Relaxed structures: P-4m2 AlInP2(100) [zincblende (110)] on I4/m Ba2CaWO6(101)

5 cells of AlInP2(100) on 4 of Ba2CaWO6(101), with [001] along [1-1-1]; the film is strained by +4.2% and +2.6% in the plane and −2.1% along its normal. The learned potential PET-MAD placed the film on the substrate, for up to three pairs of terminations. DFT then relaxed up to 6 Å on each side of the interface, with the rest of the substrate held and the rest of the film rigid, and the same atoms of each slab alone.

The interface (25 Al, 32 Ba, 16 Ca, 25 In, 96 O, 50 P and 16 W atoms), relaxed in r2SCAN+rVV10:
260
Lattice="2.9624 5.1322 0 -17.7743 10.2644 0 0 0 51.84" pbc="T T F"
Ca -2.919 1.754 6.518
Ca -11.806 6.886 6.518
O -1.496 3.023 7.442
O -10.383 8.155 7.442
O 1.183 2.422 7.602
O 0.345 5.072 7.555
O -7.704 7.554 7.602
O -1.655 7.59 7.567
O -8.542 10.204 7.555
O -10.542 12.723 7.567
O -5.774 4.977 7.671
Ba -8.71 5.051 7.67
O -4.398 7.852 7.732
O -14.661 10.109 7.671
Ba -17.597 10.183 7.67
O -13.285 12.984 7.732
Ba -3.119 5.246 7.787
Ba -12.006 10.378 7.787
W 0.031 3.427 8.602
W -8.856 8.56 8.602
W -5.933 3.435 8.662
W -14.82 8.567 8.662
O -0.244 1.865 9.723
O -9.131 6.998 9.723
O -4.449 4.07 9.805
O 1.444 4.055 9.758
O -1.266 4.375 9.757
Ba -5.905 6.843 9.83
O -13.336 9.202 9.805
O -7.443 9.187 9.758
O -10.153 9.507 9.757
Ba -14.792 11.975 9.83
O -7.19 4.331 9.852
O -3.021 6.987 9.854
O -16.077 9.463 9.852
O -11.908 12.12 9.854
Ba -0.035 6.853 9.993
Ba -8.922 11.985 9.993
Ca -0.007 0.009 11.123
Ca -8.895 5.141 11.123
Ca -2.955 5.131 11.142
Ca -11.842 10.263 11.142
Ba -5.925 3.426 12.33
Ba 0 3.426 12.33
Ba -14.812 8.558 12.33
Ba -8.887 8.558 12.33
O -2.962 3.284 12.431
O -4.605 6.041 12.4
O 1.32 6.041 12.4
O -11.85 8.416 12.431
O -5.925 8.416 12.431
O -13.492 11.173 12.4
O -7.567 11.173 12.4
O -14.812 13.548 12.431
O -7.321 6.085 12.462
O -1.396 6.085 12.462
O -16.208 11.217 12.462
O -10.283 11.217 12.462
W -2.962 1.715 13.54
W -11.85 6.847 13.54
W -5.925 6.847 13.54
W -14.812 11.979 13.54
O -1.566 2.477 14.618
O -5.925 5.278 14.649
O 0 5.278 14.649
O -10.453 7.609 14.618
O -4.529 7.609 14.618
O -14.812 10.41 14.649
O -8.887 10.41 14.649
O -13.416 12.741 14.618
Ba 0 0.004 14.749
O -4.282 2.521 14.68
Ba -8.887 5.136 14.749
Ba -2.962 5.136 14.749
O -13.169 7.653 14.68
O -7.245 7.653 14.68
Ba -11.85 10.268 14.749
O -16.132 12.785 14.68
Ca -5.925 3.425 15.959
Ca 0 3.425 15.959
Ca -14.812 8.557 15.959
Ca -8.887 8.557 15.959
Ba -2.962 1.714 17.169
O -1.643 4.329 17.238
Ba -11.85 6.846 17.169
Ba -5.925 6.846 17.169
O -10.53 9.461 17.238
O -4.605 9.461 17.238
Ba -14.812 11.978 17.169
O -13.492 14.593 17.238
O 0 1.571 17.269
O -4.359 4.373 17.3
O 1.566 4.373 17.3
O -8.887 6.704 17.269
O -2.962 6.704 17.269
O -13.246 9.505 17.3
O -7.321 9.505 17.3
O -11.85 11.836 17.269
W 0 0.002 18.378
W -8.887 5.135 18.378
W -2.962 5.135 18.378
W -11.849 10.267 18.378
O -1.32 0.808 19.518
O -2.962 3.566 19.487
O -10.207 5.941 19.518
O -7.491 5.896 19.456
O -4.282 5.941 19.518
O -1.566 5.896 19.456
O -11.85 8.698 19.487
O -5.925 8.698 19.487
O -16.378 11.029 19.456
O -10.453 11.029 19.456
O -13.169 11.073 19.518
O -14.812 13.83 19.487
Ba -5.925 3.424 19.587
Ba 0 3.424 19.587
Ba -14.812 8.556 19.587
Ba -8.887 8.556 19.587
Ca -2.938 1.727 20.816
Ca -5.954 6.816 20.841
Ca -8.861 11.938 20.776
Ca -14.796 12.013 20.897
O -10.724 12.781 21.808
O 1.274 2.655 21.942
Ba -8.96 5.209 21.945
O -7.739 7.694 21.9
Ba -0.031 0.105 21.99
Ba -2.799 5.006 21.992
O -0.013 5.008 21.984
Ba -11.671 10.109 21.957
O -1.393 2.687 22.096
O -5.875 4.855 22.061
O -8.971 10.11 22.053
O -10.403 7.771 22.223
O -13.303 13.202 22.191
O -4.613 8.001 22.308
O -4.407 2.741 22.509
O -14.92 10.224 22.765
W 0.085 3.487 23.218
W -3.074 8.452 23.23
W -11.67 13.545 23.153
W -8.867 8.513 23.263
O -13.038 8.82 24.044
O -7.341 9.264 24.023
O 1.505 4.274 24.096
O -3.255 6.797 24.148
O 0.087 1.915 24.24
O -1.325 4.345 24.206
O -8.796 6.951 24.26
Ba -2.542 1.694 24.417
O -10.14 9.441 24.36
O -12.19 12.25 24.358
Ba -8.485 11.671 24.489
O -6.322 4.375 24.635
Ba -6.074 7.033 24.67
Ba -15.061 12.177 24.774
Ca -12.05 10.27 25.546
Ca -2.544 5.324 25.791
O -3.598 3.489 26.122
O -14.131 10.28 26.317
P -3.677 7.778 27.44
P -7.159 9.887 27.441
P -10.56 12.081 27.44
P -14.202 14.091 27.401
P -0.085 5.774 27.542
Al -4.131 2.854 27.614
Al -14.724 9.26 27.552
Al -0.731 0.507 28.014
Al -7.846 4.547 28.065
Al -11.335 6.647 28.207
In -14.977 12.681 29.415
In -0.87 4.394 29.53
In -4.343 6.462 29.518
In -7.933 8.493 29.495
In -11.502 10.714 29.466
P 0.196 2.048 29.552
P -3.422 4.079 29.569
P -6.925 6.122 29.562
P -10.481 8.288 29.62
P -14.026 10.302 29.596
Al -0.512 0.839 31.524
Al -4.082 2.883 31.528
Al -7.642 4.936 31.546
P -0.003 5.839 31.499
P -3.567 7.902 31.51
Al -14.744 9.087 31.519
P -7.121 9.948 31.486
P -10.66 12.033 31.507
P -14.224 14.061 31.486
Al -11.193 7.011 31.553
P 0.172 2.053 33.478
P -3.383 4.105 33.478
In -0.82 4.438 33.479
P -6.938 6.158 33.478
In -4.375 6.491 33.479
P -10.493 8.211 33.478
In -7.93 8.544 33.479
P -14.048 10.264 33.478
In -11.485 10.597 33.479
In -15.04 12.65 33.479
Al -0.518 0.848 35.437
Al -4.073 2.901 35.437
Al -7.628 4.954 35.437
P 0.009 5.863 35.438
Al -11.183 7.006 35.437
P -3.546 7.915 35.438
Al -14.738 9.059 35.437
P -7.101 9.968 35.438
P -10.656 12.021 35.438
P -14.211 14.074 35.438
P 0.172 2.053 37.396
P -3.383 4.105 37.396
In -0.82 4.438 37.396
P -6.938 6.158 37.396
In -4.375 6.491 37.396
P -10.493 8.211 37.396
In -7.93 8.544 37.396
P -14.048 10.264 37.396
In -11.485 10.597 37.396
In -15.04 12.65 37.396
Al -0.518 0.848 39.355
Al -4.073 2.901 39.355
Al -7.628 4.954 39.355
P 0.009 5.863 39.355
Al -11.183 7.006 39.355
P -3.546 7.915 39.355
Al -14.738 9.059 39.355
P -7.101 9.968 39.355
P -10.656 12.021 39.355
P -14.211 14.074 39.355
P 0.161 2.02 41.322
P -3.394 4.073 41.322
In -0.821 4.424 41.285
P -6.949 6.126 41.322
In -4.376 6.477 41.285
P -10.504 8.178 41.322
In -7.931 8.53 41.285
P -14.059 10.231 41.322
In -11.486 10.583 41.285
In -15.041 12.636 41.285
Al -0.527 0.821 43.325
Al -4.082 2.874 43.325
Al -7.637 4.927 43.325
P 0.001 5.844 43.307
Al -11.192 6.98 43.325
P -3.554 7.897 43.307
Al -14.747 9.033 43.325
P -7.108 9.95 43.307
P -10.663 12.003 43.307
P -14.218 14.056 43.307
In -1.03 4.067 44.773
In -4.585 6.12 44.773
In -8.14 8.173 44.773
In -11.695 10.226 44.773
In -15.25 12.279 44.773
P 0.094 1.909 45.339
P -3.46 3.962 45.339
P -7.015 6.015 45.339
P -10.57 8.068 45.339
P -14.125 10.12 45.339

The strained slab of P-4m2 AlInP2(100) [zincblende (110)] alone (25 Al, 25 In and 50 P atoms), relaxed in r2SCAN+rVV10:
100
Lattice="2.9624 5.1322 0 -17.7743 10.2644 0 0 0 32" pbc="T T F"
P -0.037 5.802 7.046
P -3.593 7.851 7.045
P -7.146 9.908 7.048
P -10.702 11.96 7.047
P -14.258 14.012 7.046
Al -0.711 0.527 7.677
Al -4.268 2.58 7.677
Al -7.821 4.631 7.677
Al -11.377 6.686 7.677
Al -14.932 8.738 7.677
In -0.822 4.441 9.08
In -4.378 6.493 9.079
In -7.932 8.547 9.081
In -11.488 10.599 9.08
In -15.042 12.652 9.08
P 0.177 2.07 9.214
P -3.377 4.122 9.214
P -6.933 6.176 9.214
P -10.487 8.228 9.214
P -14.043 10.281 9.214
P -0.015 5.843 11.114
P -3.57 7.895 11.113
P -7.124 9.95 11.114
P -10.679 12.002 11.114
P -14.235 14.055 11.114
Al -0.536 0.834 11.16
Al -4.091 2.887 11.16
Al -7.645 4.94 11.16
Al -11.201 6.993 11.16
Al -14.756 9.046 11.16
P 0.163 2.052 13.095
P -3.391 4.105 13.095
In -0.829 4.438 13.095
P -6.946 6.158 13.095
In -4.383 6.49 13.095
P -10.501 8.211 13.095
In -7.938 8.543 13.095
P -14.056 10.264 13.095
In -11.493 10.596 13.095
In -15.048 12.649 13.095
Al -0.526 0.847 15.054
Al -4.081 2.9 15.054
Al -7.636 4.953 15.054
P 0.001 5.862 15.054
Al -11.191 7.006 15.054
P -3.554 7.915 15.054
Al -14.746 9.059 15.054
P -7.109 9.968 15.054
P -10.664 12.021 15.054
P -14.219 14.074 15.054
P 0.163 2.052 17.012
P -3.391 4.105 17.012
In -0.829 4.438 17.013
P -6.946 6.158 17.012
In -4.383 6.49 17.013
P -10.501 8.211 17.012
In -7.938 8.543 17.013
P -14.056 10.264 17.012
In -11.493 10.596 17.013
In -15.048 12.649 17.013
Al -0.526 0.847 18.971
Al -4.081 2.9 18.971
Al -7.636 4.953 18.971
P 0.001 5.862 18.972
Al -11.191 7.006 18.971
P -3.554 7.915 18.972
Al -14.746 9.059 18.971
P -7.109 9.968 18.972
P -10.664 12.021 18.972
P -14.219 14.074 18.972
P 0.153 2.019 20.939
P -3.402 4.072 20.939
In -0.829 4.424 20.902
P -6.957 6.125 20.939
In -4.384 6.476 20.902
P -10.512 8.178 20.939
In -7.939 8.529 20.902
P -14.067 10.231 20.939
In -11.494 10.582 20.902
In -15.049 12.635 20.902
Al -0.535 0.821 22.942
Al -4.09 2.874 22.942
Al -7.645 4.926 22.942
P -0.007 5.844 22.924
Al -11.2 6.979 22.942
P -3.562 7.896 22.924
Al -14.755 9.032 22.942
P -7.117 9.949 22.924
P -10.671 12.002 22.924
P -14.226 14.055 22.924
In -1.038 4.067 24.389
In -4.593 6.12 24.389
In -8.148 8.173 24.389
In -11.703 10.226 24.389
In -15.258 12.278 24.389
P 0.086 1.908 24.955
P -3.469 3.961 24.955
P -7.023 6.014 24.955
P -10.578 8.067 24.955
P -14.133 10.12 24.955

The interface (25 Al, 32 Ba, 16 Ca, 25 In, 96 O, 50 P and 16 W atoms), relaxed in r2SCAN+rVV10:
260
Lattice="2.9624 5.1322 0 -17.7743 10.2644 0 0 0 51.84" pbc="T T F"
Ca -2.919 1.754 6.806
Ca -11.806 6.886 6.806
O -1.496 3.023 7.731
O -10.383 8.155 7.731
O 0.345 5.072 7.844
O -8.542 10.204 7.844
O 1.183 2.422 7.891
O -7.704 7.554 7.891
O -1.655 7.59 7.856
O -10.542 12.723 7.856
O -5.774 4.977 7.96
Ba -8.71 5.051 7.958
O -4.398 7.852 8.021
O -14.661 10.109 7.96
Ba -17.597 10.183 7.958
O -13.285 12.984 8.021
Ba -3.119 5.246 8.075
Ba -12.006 10.378 8.075
W 0.031 3.427 8.891
W -8.856 8.56 8.891
W -5.933 3.435 8.951
W -14.82 8.567 8.951
O -0.244 1.865 10.012
O 1.444 4.055 10.047
O -1.266 4.375 10.046
O -9.131 6.998 10.012
O -7.443 9.187 10.047
O -10.153 9.507 10.046
O -4.449 4.07 10.094
O -7.19 4.331 10.141
Ba -5.905 6.843 10.119
O -3.021 6.987 10.142
O -13.336 9.202 10.094
O -16.077 9.463 10.141
Ba -14.792 11.975 10.119
O -11.908 12.12 10.142
Ba -0.035 6.853 10.282
Ba -8.922 11.985 10.282
Ca -0.007 0.009 11.412
Ca -8.895 5.141 11.412
Ca -2.955 5.131 11.431
Ca -11.842 10.263 11.431
Ba -5.925 3.426 12.619
Ba 0 3.426 12.619
Ba -14.812 8.558 12.619
Ba -8.887 8.558 12.619
O -2.962 3.284 12.72
O -4.605 6.041 12.688
O 1.32 6.041 12.688
O -11.85 8.416 12.72
O -5.925 8.416 12.72
O -13.492 11.173 12.688
O -7.567 11.173 12.688
O -14.812 13.548 12.72
O -7.321 6.085 12.751
O -1.396 6.085 12.751
O -16.208 11.217 12.751
O -10.283 11.217 12.751
W -2.962 1.715 13.829
W -11.85 6.847 13.829
W -5.925 6.847 13.829
W -14.812 11.979 13.829
O -1.566 2.477 14.906
O -5.925 5.278 14.938
O 0 5.278 14.938
O -10.453 7.609 14.906
O -4.529 7.609 14.906
O -14.812 10.41 14.938
O -8.887 10.41 14.938
O -13.416 12.741 14.906
Ba 0 0.004 15.038
O -4.282 2.521 14.969
Ba -8.887 5.136 15.038
Ba -2.962 5.136 15.038
O -13.169 7.653 14.969
O -7.245 7.653 14.969
Ba -11.85 10.268 15.038
O -16.132 12.785 14.969
Ca -5.925 3.425 16.248
Ca 0 3.425 16.248
Ca -14.812 8.557 16.248
Ca -8.887 8.557 16.248
Ba -2.962 1.714 17.457
O -1.643 4.329 17.527
Ba -11.85 6.846 17.457
Ba -5.925 6.846 17.457
O -10.53 9.461 17.527
O -4.605 9.461 17.527
Ba -14.812 11.978 17.457
O -13.492 14.593 17.527
O 0 1.571 17.558
O -4.359 4.373 17.589
O 1.566 4.373 17.589
O -8.887 6.704 17.558
O -2.962 6.704 17.558
O -13.246 9.505 17.589
O -7.321 9.505 17.589
O -11.85 11.836 17.558
W 0 0.002 18.667
W -8.887 5.135 18.667
W -2.962 5.135 18.667
W -11.849 10.267 18.667
O -7.491 5.896 19.744
O -1.566 5.896 19.744
O -16.378 11.029 19.744
O -10.453 11.029 19.744
O -1.32 0.808 19.807
O -2.962 3.566 19.776
O -10.207 5.941 19.807
O -4.282 5.941 19.807
O -11.85 8.698 19.776
O -5.925 8.698 19.776
O -13.169 11.073 19.807
O -14.812 13.83 19.776
Ba -5.925 3.424 19.876
Ba 0 3.424 19.876
Ba -14.812 8.556 19.876
Ba -8.887 8.556 19.876
Ca 0.001 6.834 21.055
Ca -5.909 6.879 21.114
Ca -14.8 11.952 21.101
Ca -8.899 11.98 21.068
Ba -11.777 10.215 22.21
O -13.1 13.039 22.228
O -0.055 4.862 22.323
Ba -2.964 5.124 22.276
Ba 2.914 5.129 22.345
Ba -8.901 5.206 22.285
O -10.25 7.74 22.32
O -7.601 7.682 22.298
O -8.989 10.113 22.284
O -1.317 2.45 22.432
O -4.585 2.762 22.361
O 1.326 2.441 22.521
O -14.486 10.17 22.523
O -5.775 5.13 22.639
O -4.407 8.059 22.573
O -13.299 7.846 22.655
W -8.898 8.525 23.492
W -11.932 13.69 23.534
W -0.001 3.396 23.596
W -5.866 3.495 23.655
O -7.46 9.393 24.271
Ba 0.033 6.823 24.355
O -2.951 6.881 24.422
O -16.236 9.505 24.352
Ba -8.705 11.804 24.444
O -1.471 4.191 24.468
O 1.349 4.243 24.48
O -10.339 9.362 24.501
O -12.119 12.062 24.521
O -8.887 7.037 24.584
Ba -6.052 7.092 24.622
Ba -14.94 11.98 24.625
O -4.378 3.995 24.779
O -0.08 1.874 24.918
O -7.034 4.376 24.953
O -13.718 9.281 25.166
Ca -11.828 10.275 25.786
Ca -2.825 5.186 25.865
In -0.297 0.802 26.809
In -7.487 4.584 27.087
In -14.575 8.822 27.09
P -7.028 9.537 27.184
P -14.1 13.863 27.168
P 0.098 5.597 27.252
P -3.51 7.468 27.441
P -10.251 11.846 27.487
In -4.06 2.536 27.895
In -10.745 6.619 27.909
P 0.619 2.198 28.958
P -6.564 6.223 29.023
P -13.58 10.505 28.963
Al -14.706 12.726 29.116
P -2.914 4.324 29.215
Al -0.408 4.362 29.185
Al -7.515 8.472 29.214
P -9.95 8.486 29.294
Al -11.16 10.648 29.273
Al -4.172 6.415 29.359
In -0.148 0.831 31.029
In -14.415 9.102 31.029
In -7.321 4.913 31.113
In -3.746 2.79 31.206
P 0.232 5.563 31.166
In -10.886 6.94 31.206
P -3.368 7.659 31.225
P -6.897 9.686 31.188
P -10.483 11.814 31.226
P -14.018 13.817 31.151
P 0.622 2.217 33.112
P -2.933 4.27 33.112
Al -0.498 4.388 33.111
P -6.488 6.323 33.112
Al -4.053 6.441 33.111
P -10.043 8.376 33.112
Al -7.608 8.494 33.111
P -13.598 10.429 33.112
Al -11.162 10.546 33.111
Al -14.717 12.599 33.111
In -0.208 0.793 35.07
In -3.763 2.846 35.07
In -7.317 4.899 35.07
P 0.192 5.593 35.07
In -10.872 6.952 35.07
P -3.363 7.645 35.07
In -14.427 9.005 35.07
P -6.918 9.698 35.07
P -10.473 11.751 35.07
P -14.027 13.804 35.07
P 0.622 2.217 37.029
P -2.933 4.27 37.029
Al -0.498 4.388 37.029
P -6.488 6.323 37.029
Al -4.053 6.441 37.029
P -10.043 8.376 37.029
Al -7.608 8.494 37.029
P -13.598 10.429 37.029
Al -11.162 10.546 37.029
Al -14.717 12.599 37.029
In -0.208 0.793 38.988
In -3.763 2.846 38.988
In -7.317 4.899 38.988
P 0.192 5.593 38.988
In -10.872 6.952 38.988
P -3.363 7.645 38.988
In -14.427 9.005 38.988
P -6.918 9.698 38.988
P -10.473 11.751 38.988
P -14.027 13.804 38.988
Al -0.507 4.375 40.922
Al -4.062 6.428 40.922
Al -7.617 8.481 40.922
Al -11.171 10.534 40.922
Al -14.726 12.587 40.922
P 0.606 2.198 40.971
P -2.949 4.251 40.971
P -6.504 6.303 40.971
P -10.059 8.356 40.971
P -13.614 10.409 40.971
P 0.205 5.609 42.87
P -3.35 7.662 42.87
P -6.905 9.715 42.87
P -10.46 11.768 42.87
P -14.014 13.821 42.87
In -0.202 0.796 43.004
In -3.757 2.849 43.004
In -7.312 4.901 43.004
In -10.867 6.954 43.004
In -14.422 9.007 43.004
Al -0.685 4.065 44.406
Al -4.24 6.118 44.406
Al -7.794 8.171 44.406
Al -11.349 10.223 44.406
Al -14.904 12.276 44.406
P 0.582 2.152 45.037
P -2.973 4.205 45.037
P -6.528 6.258 45.037
P -10.083 8.311 45.037
P -13.638 10.364 45.037

The strained slab of P-4m2 AlInP2(100) [zincblende (110)] alone (25 Al, 25 In and 50 P atoms), relaxed in r2SCAN+rVV10:
100
Lattice="2.9624 5.1322 0 -17.7743 10.2644 0 0 0 32" pbc="T T F"
P 0.122 5.469 7.045
P -3.433 7.522 7.045
P -6.988 9.574 7.044
P -10.542 11.627 7.044
P -14.097 13.68 7.044
In -0.407 0.446 7.602
In -3.962 2.499 7.602
In -7.516 4.552 7.602
In -11.07 6.605 7.602
In -14.625 8.657 7.601
P 0.62 2.221 9.074
P -2.935 4.274 9.075
Al -0.497 4.392 9.056
P -6.49 6.328 9.074
Al -4.052 6.446 9.056
P -10.045 8.38 9.074
Al -7.607 8.498 9.056
P -13.599 10.433 9.074
Al -11.161 10.551 9.056
Al -14.716 12.604 9.056
In -0.206 0.79 11.084
In -3.761 2.843 11.084
In -7.316 4.896 11.084
P 0.186 5.576 11.066
In -10.871 6.949 11.084
P -3.369 7.629 11.066
In -14.425 9.002 11.084
P -6.924 9.681 11.066
P -10.478 11.735 11.066
P -14.033 13.787 11.066
P 0.623 2.225 13.03
P -2.932 4.278 13.03
Al -0.497 4.395 13.03
P -6.487 6.33 13.03
Al -4.051 6.448 13.03
P -10.042 8.383 13.03
Al -7.606 8.501 13.03
P -13.597 10.436 13.03
Al -11.161 10.554 13.03
Al -14.716 12.607 13.03
In -0.207 0.8 14.989
In -3.761 2.853 14.989
In -7.316 4.906 14.989
P 0.193 5.6 14.988
In -10.871 6.959 14.989
P -3.362 7.653 14.988
In -14.426 9.012 14.989
P -6.917 9.706 14.988
P -10.471 11.758 14.988
P -14.026 13.811 14.988
P 0.623 2.225 16.948
P -2.932 4.278 16.948
Al -0.497 4.395 16.947
P -6.487 6.33 16.948
Al -4.051 6.448 16.947
P -10.042 8.383 16.948
Al -7.606 8.501 16.947
P -13.597 10.436 16.948
Al -11.161 10.554 16.947
Al -14.716 12.607 16.947
In -0.207 0.8 18.907
In -3.761 2.853 18.907
In -7.316 4.906 18.907
P 0.193 5.6 18.906
In -10.871 6.959 18.907
P -3.362 7.653 18.906
In -14.426 9.012 18.907
P -6.917 9.706 18.906
P -10.471 11.758 18.906
P -14.026 13.811 18.906
Al -0.506 4.383 20.84
Al -4.061 6.435 20.84
Al -7.616 8.488 20.84
Al -11.17 10.541 20.84
Al -14.725 12.594 20.84
P 0.607 2.205 20.889
P -2.948 4.258 20.889
P -6.503 6.311 20.889
P -10.058 8.364 20.889
P -13.613 10.416 20.889
P 0.206 5.617 22.788
P -3.349 7.67 22.788
P -6.904 9.722 22.788
P -10.458 11.775 22.788
P -14.013 13.828 22.788
In -0.201 0.803 22.922
In -3.756 2.856 22.922
In -7.311 4.909 22.922
In -10.866 6.962 22.922
In -14.421 9.014 22.922
Al -0.684 4.072 24.325
Al -4.239 6.125 24.325
Al -7.793 8.178 24.325
Al -11.348 10.23 24.325
Al -14.903 12.283 24.325
P 0.583 2.16 24.956
P -2.972 4.213 24.956
P -6.527 6.265 24.956
P -10.082 8.318 24.956
P -13.637 10.371 24.956
